Relaxed structures from a DFT study of an O vacancy near the interface of monoclinic ZrO2(001) on amorphous SiO2

They can include metastable forms and reference structures, such as a clean host or a free molecule. Learned potentials proposed many of the starting structures, and made any amorphous part.

A periodic cell (O355Si78Zr100, charge +1, net moment 1 μB), relaxed in HSE06:
533
Lattice="11.6852 11.6515 0 -11.4247 11.6515 0 0 0 26.6745" pbc="T T T"
O -0.942 1.853 0.146
O 0.563 4.126 0.085
O 2.9 8.717 0.119
O -3.536 8.896 0.11
O 8.026 8.921 0.134
O -8.06 11.426 0.104
O 3.49 11.425 0.107
O -0.818 13.491 0.145
O 0.663 15.773 0.099
O 3.025 20.363 0.132
O 1.202 6.809 0.233
O 1.308 18.465 0.247
O -5.201 15.839 0.352
O 6.369 15.837 0.353
O 0.602 9.385 0.53
O -8.612 13.958 0.537
O 2.934 13.955 0.542
O 0.729 21.041 0.531
O -1.812 5.351 0.554
O -3.905 11.931 0.644
O -1.688 17.006 0.582
Zr -5.79 11.491 0.66
Zr 5.765 11.496 0.674
O 7.652 11.933 0.659
O -6.098 7.087 0.831
O 5.481 7.093 0.812
Zr 3.56 6.834 0.989
Zr -1.469 9.084 0.992
Zr 3.665 18.482 1.036
Zr -1.334 20.74 1.009
Zr 0.814 2.258 1.27
Zr -3.715 4.522 1.278
Zr 0.936 13.912 1.272
Zr -3.601 16.181 1.279
Zr -2.228 12.456 1.432
Zr 9.333 12.454 1.438
Zr -6.648 14.87 1.42
Zr 4.914 14.875 1.425
Zr 0.145 5.642 1.612
Zr -9.118 10.194 1.581
Zr 2.438 10.191 1.578
Zr 0.267 17.296 1.627
Zr -4.691 8.06 1.683
Zr 6.874 8.064 1.698
O 3.671 4.939 1.795
O -10.207 11.982 1.82
O 1.341 11.979 1.814
O -3.04 14.373 1.849
O 3.804 16.579 1.811
O -5.643 9.823 1.903
O 5.914 9.822 1.911
O 8.522 14.367 1.855
O -0.821 7.421 2.037
O -0.687 19.081 2.06
O -1.359 10.8 2.426
O 10.2 10.798 2.439
O -5.92 13.133 2.392
O 5.64 13.133 2.399
O -3.757 6.228 2.483
O -3.626 17.88 2.498
O 0.914 3.826 2.579
O -8.247 8.461 2.614
O 3.311 8.455 2.603
O 1.043 15.479 2.586
O -2.859 8.743 2.731
O -0.627 1.765 2.787
O 1.73 6.331 2.837
O 8.699 8.743 2.756
O -7.661 11.057 2.824
O 3.895 11.058 2.821
O -0.504 13.421 2.781
O 1.877 17.985 2.836
O -5.061 15.706 2.872
O 6.498 15.703 2.87
O -1.139 5.173 3.263
O 1.26 9.833 3.3
O -3.229 12.23 3.312
O 8.331 12.227 3.324
O -7.871 14.532 3.256
O 3.69 14.531 3.267
O -1.006 16.833 3.278
O 1.385 21.482 3.298
O -5.614 7.663 3.527
O 5.937 7.662 3.528
Zr 2.658 4.667 3.729
Zr -1.981 7.043 3.731
Zr -11.2 11.665 3.701
Zr 0.352 11.668 3.69
Zr -4.214 13.979 3.733
Zr 7.335 13.972 3.734
Zr 2.784 16.31 3.743
Zr -6.671 9.442 3.782
Zr 4.884 9.441 3.782
Zr -1.846 18.698 3.758
Zr -7.419 12.729 4.048
Zr -2.818 10.403 4.109
Zr 8.742 10.405 4.128
Zr 4.132 12.725 4.053
Zr -0.607 3.398 4.188
Zr -5.187 5.754 4.194
Zr 1.79 8.018 4.152
Zr -0.485 15.052 4.194
Zr -5.05 17.407 4.202
Zr 1.918 19.672 4.163
O 2.081 12.458 4.445
O 4.37 5.439 4.514
O -4.837 10.127 4.493
O 6.721 10.126 4.501
O -9.467 12.448 4.455
O 4.497 17.09 4.518
O -2.617 3.063 4.553
O -0.233 7.635 4.591
O -2.494 14.722 4.558
O -0.097 19.272 4.618
O 1.308 3.682 5.138
O -3.285 5.995 5.144
O -0.939 10.657 5.068
O 10.619 10.665 5.082
O -5.529 12.999 5.068
O 6.023 12.996 5.072
O 1.428 15.334 5.145
O -7.895 8.338 5.195
O 3.659 8.336 5.19
O -3.155 17.651 5.161
O -0.296 1.486 5.395
O 2.098 6.124 5.439
O -2.522 8.459 5.386
O -7.122 10.815 5.392
O 4.43 10.812 5.391
O -0.177 13.138 5.378
O -4.754 15.468 5.437
O 6.804 15.461 5.433
O -2.379 20.109 5.423
O 2.226 17.78 5.452
O -3.21 11.419 5.95
O -7.806 13.739 5.93
O 3.744 13.73 5.939
O -0.973 4.433 6
O 1.372 9.054 5.96
O 8.351 11.415 5.974
O -0.854 16.092 6.003
O 1.502 20.722 5.952
O -5.555 6.662 6.085
O 6 6.667 6.09
Zr 1.615 1.756 6.33
Zr -5.215 11.062 6.333
Zr 6.34 11.056 6.341
Zr 1.732 13.415 6.324
Zr -3.004 4.092 6.381
Zr 3.963 6.424 6.409
Zr -0.62 8.712 6.357
Zr -2.884 15.759 6.406
Zr 4.089 18.064 6.419
Zr -0.481 20.347 6.395
Zr -1.457 12.1 6.73
Zr 10.107 12.087 6.746
Zr -6.068 14.432 6.743
Zr 5.48 14.428 6.744
Zr 0.797 5.1 6.8
Zr -3.799 7.419 6.802
Zr -8.425 9.746 6.777
Zr 3.129 9.753 6.776
Zr 0.898 16.77 6.823
Zr -3.672 19.071 6.834
O -4.775 9.209 7.14
O 6.777 9.209 7.146
O -9.393 11.553 7.094
O 2.148 11.55 7.065
O 4.41 4.583 7.18
O -0.14 6.908 7.243
O -2.38 13.932 7.192
O 9.192 13.929 7.198
O 4.533 16.23 7.179
O -0.012 18.576 7.291
O -0.61 10.398 7.66
O -5.189 12.731 7.699
O 6.383 12.729 7.701
O -0.473 22.04 7.684
O 1.647 3.398 7.75
O -2.928 5.716 7.797
O -7.535 8.045 7.8
O 4.014 8.045 7.794
O 1.777 15.058 7.755
O -2.806 17.381 7.825
O 0.116 1.317 8.024
O -2.108 8.277 8.029
O -6.718 10.611 7.98
O 4.833 10.616 7.977
O 0.234 12.968 7.992
O 7.214 15.303 8.039
O 2.478 5.97 8.058
O -4.348 15.316 8.052
O 2.605 17.621 8.082
O -1.985 19.922 8.09
O -2.561 11.758 8.546
O 2.139 21.04 8.546
O 2.034 9.425 8.573
O 9.036 11.773 8.586
O -7.144 14.106 8.567
O 4.435 14.114 8.575
O -0.311 4.752 8.692
O -4.843 7.098 8.717
O 6.694 7.109 8.742
O -0.201 16.407 8.669
Zr -10.456 11.217 8.933
Zr 1.099 11.238 8.912
Zr 3.367 4.259 8.998
Zr -1.217 6.58 9.032
Zr -5.848 8.888 8.975
Zr 5.705 8.902 8.999
Zr -3.465 13.567 8.955
Zr 8.113 13.564 8.958
Zr 3.457 15.891 9.008
Zr -1.125 18.228 9.127
Zr -2.103 9.959 9.343
Zr -6.696 12.271 9.325
Zr 4.871 12.27 9.32
Zr 0.158 2.923 9.426
Zr -4.432 5.247 9.443
Zr 9.447 9.935 9.395
Zr 0.271 14.588 9.42
Zr 2.514 7.637 9.463
Zr -4.298 16.931 9.515
Zr 2.618 19.284 9.481
O -8.699 11.899 9.727
O 2.855 11.956 9.677
O -4.093 9.588 9.775
O 7.454 9.639 9.767
O 0.497 7.215 9.939
O -1.723 14.095 9.945
O -6.318 16.577 9.919
O 5.254 16.57 9.894
O -1.828 2.527 9.965
O 0.654 18.819 9.974
O -0.231 10.237 10.21
O -0.1 21.896 10.245
O 2.019 3.25 10.339
O -4.808 12.495 10.306
O 6.77 12.542 10.297
O -7.133 7.807 10.421
O 4.408 7.893 10.42
O 2.139 14.862 10.353
O -2.551 5.512 10.461
O -2.412 17.073 10.457
O 0.474 1.014 10.621
O 2.779 5.786 10.632
O -6.359 10.296 10.565
O 5.198 10.336 10.574
O 0.604 12.653 10.605
O -4.046 14.961 10.591
O 7.558 15.001 10.597
O -1.801 8.023 10.679
O 2.981 17.282 10.68
O -1.659 19.618 10.796
O -7.087 13.308 11.112
O 4.487 13.289 11.116
O 2.083 8.808 11.232
O -2.521 11.02 11.18
O 9.031 11.04 11.207
O 2.24 20.56 11.157
O -0.107 15.559 11.307
O -0.196 3.919 11.485
O -4.844 6.199 11.492
Zr -4.437 10.533 11.645
Zr -9.089 12.841 11.603
Zr 2.474 12.858 11.571
Zr -2.158 15.316 11.648
O -4.673 17.766 11.585
Zr -2.243 3.673 11.69
Zr 4.674 5.872 11.738
Zr 0.122 8.329 11.748
Zr 7.111 10.538 11.661
Zr 4.83 17.614 11.653
Zr 6.307 13.891 11.83
Zr 0.224 19.947 11.778
Zr -7.689 9.52 11.93
Zr 3.887 9.489 11.94
Zr -0.723 11.645 11.867
Zr 10.832 11.614 11.895
Zr -5.26 13.869 11.855
Zr 1.709 4.652 11.951
Zr -3.062 7.128 12.01
Zr 1.675 16.268 12.087
O 3.005 11.168 12.288
O -3.984 8.768 12.409
O 7.532 8.807 12.398
O -8.492 11.216 12.394
O 5.168 15.537 12.549
Zr -2.989 18.722 12.45
O 1.593 18.569 12.619
O -0.439 9.925 12.705
O -6.373 15.476 12.68
O -0.346 21.555 12.748
O 1.252 6.746 12.765
O 2.533 2.875 12.925
O -4.184 12.322 12.93
O 7.365 12.351 12.934
O -1.731 13.27 12.889
O 9.825 13.315 12.892
O 2.698 14.558 12.905
O 3.878 7.702 13.043
O -7.55 7.758 13.04
O -2.26 5.139 13.14
O -6.037 10.557 13.137
O 5.471 10.6 13.141
O -3.742 14.719 13.093
O 7.829 14.757 13.102
O -1.22 7.319 13.222
O -10.734 12.254 13.221
O 0.82 12.256 13.221
O -2.012 16.614 13.17
O -0.869 18.747 13.242
O 3.424 17.087 13.318
O 3.167 5.387 13.39
O 4.928 13.264 13.645
Si -7.431 14.677 13.633
Si 4.155 14.775 13.595
Si 2.849 18.578 13.631
Si 2.61 6.889 13.673
O -6.67 13.174 13.667
Si -3.133 13.345 13.703
Si 8.415 13.365 13.707
O 0.587 16.465 13.694
Si -0.769 17.264 14.004
Si -1.699 6.144 14.264
O 1.562 9.845 14.332
Si -6.369 11.642 14.292
Si 5.17 11.717 14.274
O 1.725 21.511 14.317
O -3.262 18.679 14.445
Si -10.715 11.326 14.533
Si 0.804 11.318 14.522
O -3.067 6.824 14.859
O -7.59 11.044 15.125
O -0.711 11.043 15.096
O 10.894 11.073 15.136
O 3.886 11.2 15.062
O -7.583 15.098 15.143
O 4.08 15.214 15.105
O 2.434 19.1 15.11
O 2.242 7.435 15.151
O -3.225 13.324 15.326
O 8.32 13.336 15.329
O -5.273 11.871 15.444
O 6.251 11.895 15.447
O -0.879 5.51 15.52
Si 1.627 8.856 15.629
O -0.918 17.053 15.609
Si 1.755 20.493 15.595
O 9.075 9.175 15.693
O -9.874 12 15.764
O 1.588 11.968 15.803
O -2.475 9.182 15.913
Si -3.085 19.374 15.876
O 0.1 8.749 16.15
O 0.218 20.364 16.053
Si -0.955 21.497 16.119
Si -3.058 7.707 16.225
Si -1.056 9.903 16.194
Si 2.915 11.196 16.335
Si -4.534 13.024 16.286
Si 7.016 13.024 16.298
Si -8.614 11.155 16.351
O 6.888 7.912 16.535
O -5.444 14.367 16.491
O 6.124 14.375 16.528
Si -6.845 15.202 16.563
Si 4.734 15.232 16.569
O -9.07 9.633 16.728
O 2.552 9.645 16.705
O 4.71 5.134 16.837
O -4.542 7.752 16.769
O 4.911 16.797 16.916
O -2.274 18.571 17.055
Si -0.941 5.829 17.157
Si -1.05 17.524 17.151
O -2.116 6.933 17.295
O 3.626 14.592 17.545
O 0.486 6.437 17.565
O 10.383 10.434 17.605
O -1.088 10.577 17.637
O -7.975 11.925 17.605
O 3.561 11.951 17.589
O -7.9 14.58 17.603
O 0.324 18.239 17.618
O -6.884 7.739 17.701
O -4.207 12.411 17.745
O 7.358 12.395 17.743
O 4.696 7.692 17.77
Si 6.187 8.353 17.904
Si -5.409 8.366 17.979
O 6.382 9.947 17.996
O -5.154 9.951 17.952
Si 4.369 17.849 18.028
Si 4.342 6.13 18.064
O -1.223 4.622 18.229
O 2.786 17.756 18.226
O -1.278 16.382 18.324
Si -8.321 13.276 18.438
Si 3.216 13.304 18.416
O 2.816 6.006 18.528
O 1.533 1.617 18.774
Si -4.455 11.166 18.778
Si 7.101 11.16 18.791
O 1.65 13.275 18.775
Si 1.329 6.406 18.948
Si 1.348 18.109 18.852
Si 10.166 10.717 19.167
Si -1.383 10.755 19.204
O 5.276 5.598 19.261
O 6.779 7.753 19.302
O -4.938 7.832 19.436
O -2.997 10.797 19.403
O 8.56 10.805 19.424
O 5.121 17.406 19.381
O 10.937 12.079 19.561
O 1.29 7.838 19.666
O -0.638 12.102 19.665
O -7.403 13.318 19.745
O 4.151 13.349 19.713
O 1.433 19.481 19.678
Si -0.681 4.393 19.783
Si -0.572 16.087 19.791
O 0.803 16.945 19.829
O 0.649 5.308 19.918
Si 0.433 1.453 19.954
O -0.716 9.527 20.026
O -5.52 11.464 19.953
O 6.039 11.497 19.957
Si 0.556 13.142 19.968
O -0.569 21.185 20.035
O -0.297 2.875 20.118
Si 6.307 6.457 20.142
O -0.187 14.556 20.069
Si -5.415 6.503 20.22
O -4.164 5.516 20.402
O -3.858 17.178 20.449
O -9.686 10.203 20.538
O 1.832 10.233 20.523
Si 0.733 9.033 20.573
Si 0.874 20.677 20.58
Si 4.991 12.438 20.739
Si -6.542 12.418 20.761
O -1.752 4.829 20.913
O -1.498 16.488 21.061
O -10.189 12.622 21.296
O 1.373 12.669 21.306
O 5.529 6.827 21.525
Si -3.195 5.019 21.594
O -7.682 11.619 21.633
O 3.852 11.629 21.599
O -5.544 13.39 21.567
O 5.958 13.41 21.576
O -6.074 6.865 21.652
Si -9.289 11.306 21.672
Si 2.247 11.33 21.66
Si -2.965 16.666 21.684
O 0.581 8.577 22.123
O -6.119 15.878 22.071
O 5.382 15.895 22.109
O 0.706 20.228 22.132
O -3.606 15.253 22.233
O 7.898 15.257 22.185
Si -5.115 14.665 22.442
Si 6.395 14.678 22.447
Si 5.115 5.732 22.644
O -3.192 6.184 22.746
Si 5.207 17.383 22.73
O -2.997 17.832 22.832
O -9.765 10.671 23.107
O 1.778 10.684 23.093
O 3.623 5.854 23.197
O 3.718 17.514 23.271
Si 0.792 9.423 23.487
Si 0.924 21.068 23.497
O -5.335 17.555 23.923
O -5.468 5.87 23.983
O -0.635 9.923 24.031
O -5.334 14.132 23.965
O 6.209 14.148 23.974
O -0.496 21.58 24.05
Si -4.064 6.635 24.057
Si -3.929 18.295 24.092
O -4.323 8.209 24.306
O 7.244 8.218 24.334
O 1.751 4.708 24.446
O -1.195 12.354 24.431
O 10.368 12.363 24.439
O -0.193 3.005 24.515
O -3.149 10.46 24.549
O -0.095 14.653 24.521
O 1.849 16.345 24.475
Si 3.266 5.199 24.644
O 8.414 10.473 24.565
O 1.363 8.486 24.673
O -7.865 13.109 24.672
O 3.69 13.102 24.679
Si 3.358 16.835 24.701
O 1.491 20.125 24.681
O -0.717 5.532 24.847
Si -1.632 10.852 24.876
Si 9.932 10.862 24.891
O -0.629 17.176 24.865
Si -6.581 14.1 24.973
Si 4.966 14.098 24.988
O -7.23 15.568 25.015
O 4.301 15.559 25.056
Si 0.37 4.387 25.151
Si 0.46 16.032 25.166
Si -0.344 1.629 25.302
Si -4.165 9.465 25.339
Si -0.225 13.27 25.299
O -3.289 6.068 25.364
Si 7.398 9.48 25.359
O -3.202 17.722 25.43
O 1.28 12.732 25.746
O 3.486 6.238 25.808
O -5.491 10.272 25.762
O 6.067 10.283 25.773
O -10.269 12.733 25.754
Si -1.755 6.251 25.853
Si -1.65 17.903 25.881
O 3.579 17.868 25.865
O -1.315 7.764 26.091
Si -8.634 12.758 26.06
Si 2.913 12.755 26.064
O -1.204 19.416 26.108
Si 1.401 8.294 26.273
Si 1.528 19.943 26.282
O -6.157 13.504 26.437
O 5.399 13.501 26.448
O -1.498 10.838 26.495
O 10.063 10.851 26.511
